Relaxed crystal structures

BaNi2V2O8 (R-3), relaxed in PBE:
{"group": "R-3", "cell": {"a": 5.008, "c": 23.436}, "sites": [["Ba", "3a", 0, 0, 0], ["Ni", "6c", 0, 0, 0.1686], ["V", "6c", 0, 0, 0.4273], ["O", "6c", 0, 0, 0.3555], ["O", "18f", 0.0052, 0.3425, 0.7831]]}

NiTiTa2O8 (Cmm2), relaxed in PBE:
{"group": "Cmm2", "cell": {"a": 6.703, "b": 6.656, "c": 6.089}, "sites": [["Ni", "2a", 0, 0, 0], ["Ta", "2a", 0, 0, 0.4874], ["Ti", "2b", 0, 0.5, 0.2311], ["Ta", "2b", 0, 0.5, 0.7509], ["O", "4d", 0.3099, 0, 0.0009], ["O", "4d", 0.3023, 0, 0.5009], ["O", "4e", 0, 0.2059, 0.2613], ["O", "4e", 0, 0.2004, 0.7384]]}

NiZrTa2O8 (P2), relaxed in PBE:
{"group": "P2", "cell": {"a": 4.805, "b": 5.757, "c": 5.129, "beta": 91.08}, "sites": [["Ni", "1c", 0.5, 0.67, 0], ["Zr", "1d", 0.5, 0.349, 0.5], ["Ta", "1a", 0, 0.1739, 0], ["Ta", "1b", 0, 0.8341, 0.5], ["O", "2e", 0.2197, 0.1278, 0.6768], ["O", "2e", 0.2163, 0.9053, 0.1828], ["O", "2e", 0.2619, 0.3922, 0.156], ["O", "2e", 0.2668, 0.6334, 0.6574]]}

NiHfTa2O8 (P2), relaxed in PBE:
{"group": "P2", "cell": {"a": 4.788, "b": 5.756, "c": 5.124, "beta": 90.84}, "sites": [["Ni", "1c", 0.5, 0.67, 0], ["Hf", "1d", 0.5, 0.352, 0.5], ["Ta", "1a", 0, 0.1742, 0], ["Ta", "1b", 0, 0.835, 0.5], ["O", "2e", 0.2214, 0.1283, 0.6755], ["O", "2e", 0.216, 0.9047, 0.1814], ["O", "2e", 0.2623, 0.3911, 0.1575], ["O", "2e", 0.2669, 0.6329, 0.6568]]}

NiTa3O8 (Amm2), relaxed in PBE:
{"group": "Amm2", "cell": {"a": 3.913, "b": 11.266, "c": 6.281}, "sites": [["Ni", "2a", 0, 0, 0], ["Ta", "2b", 0.5, 0, 0.3183], ["Ta", "4e", 0.5, 0.1787, 0.7531], ["O", "2a", 0, 0, 0.321], ["O", "2b", 0.5, 0, 0.6623], ["O", "4d", 0, 0.1883, 0.7392], ["O", "4e", 0.5, 0.113, 0.0448], ["O", "4e", 0.5, 0.1693, 0.4274]]}

CuTa3O8 (Amm2), no spin, relaxed in PBE:
{"group": "Amm2", "cell": {"a": 3.931, "b": 11.295, "c": 6.223}, "sites": [["Cu", "2a", 0, 0, 0], ["Ta", "2b", 0.5, 0, 0.3906], ["Ta", "4e", 0.5, 0.1815, 0.834], ["O", "2a", 0, 0, 0.3687], ["O", "2b", 0.5, 0, 0.7361], ["O", "4d", 0, 0.1822, 0.8224], ["O", "4e", 0.5, 0.1177, 0.1262], ["O", "4e", 0.5, 0.1685, 0.5064]]}

NiHfTa2O8 (Cm), relaxed in PBE:
{"group": "Cm", "cell": {"a": 12.928, "b": 3.941, "c": 6.811, "beta": 107.76}, "sites": [["Ni", "2a", 0.2, 0, 0.305], ["Hf", "2a", 0.7998, 0, 0.6955], ["Ta", "2a", 0.103, 0, 0.7321], ["Ta", "2a", 0.9, 0, 0.2889], ["O", "2a", 0.1388, 0, 0.0083], ["O", "2a", 0.8687, 0, 0.0042], ["O", "2a", 0.2557, 0, 0.6763], ["O", "2a", 0.7515, 0, 0.3657], ["O", "2a", 0.054, 0, 0.3832], ["O", "2a", 0.9472, 0, 0.6471], ["O", "2a", 0.3738, 0, 0.3091], ["O", "2a", 0.6324, 0, 0.7082]]}

NiHfTa2O8 (Cmm2), relaxed in PBE:
{"group": "Cmm2", "cell": {"a": 6.742, "b": 6.751, "c": 6.278}, "sites": [["Ni", "2a", 0, 0, 0], ["Ta", "2a", 0, 0, 0.5025], ["Hf", "2b", 0, 0.5, 0.2516], ["Ta", "2b", 0, 0.5, 0.7661], ["O", "4d", 0.3055, 0, 0.992], ["O", "4d", 0.3007, 0, 0.5125], ["O", "4e", 0, 0.193, 0.2679], ["O", "4e", 0, 0.2037, 0.7362]]}

NiAl2O4 (Imma), relaxed in PBE:
{"group": "Imma", "cell": {"a": 5.792, "b": 5.668, "c": 8.137}, "sites": [["Ni", "4b", 0, 0, 0.5], ["Al", "4d", 0.25, 0.25, 0.75], ["Al", "4e", 0, 0.25, 0.1174], ["O", "8h", 0, 0.9846, 0.246], ["O", "8i", 0.2472, 0.25, 0.9838]]}
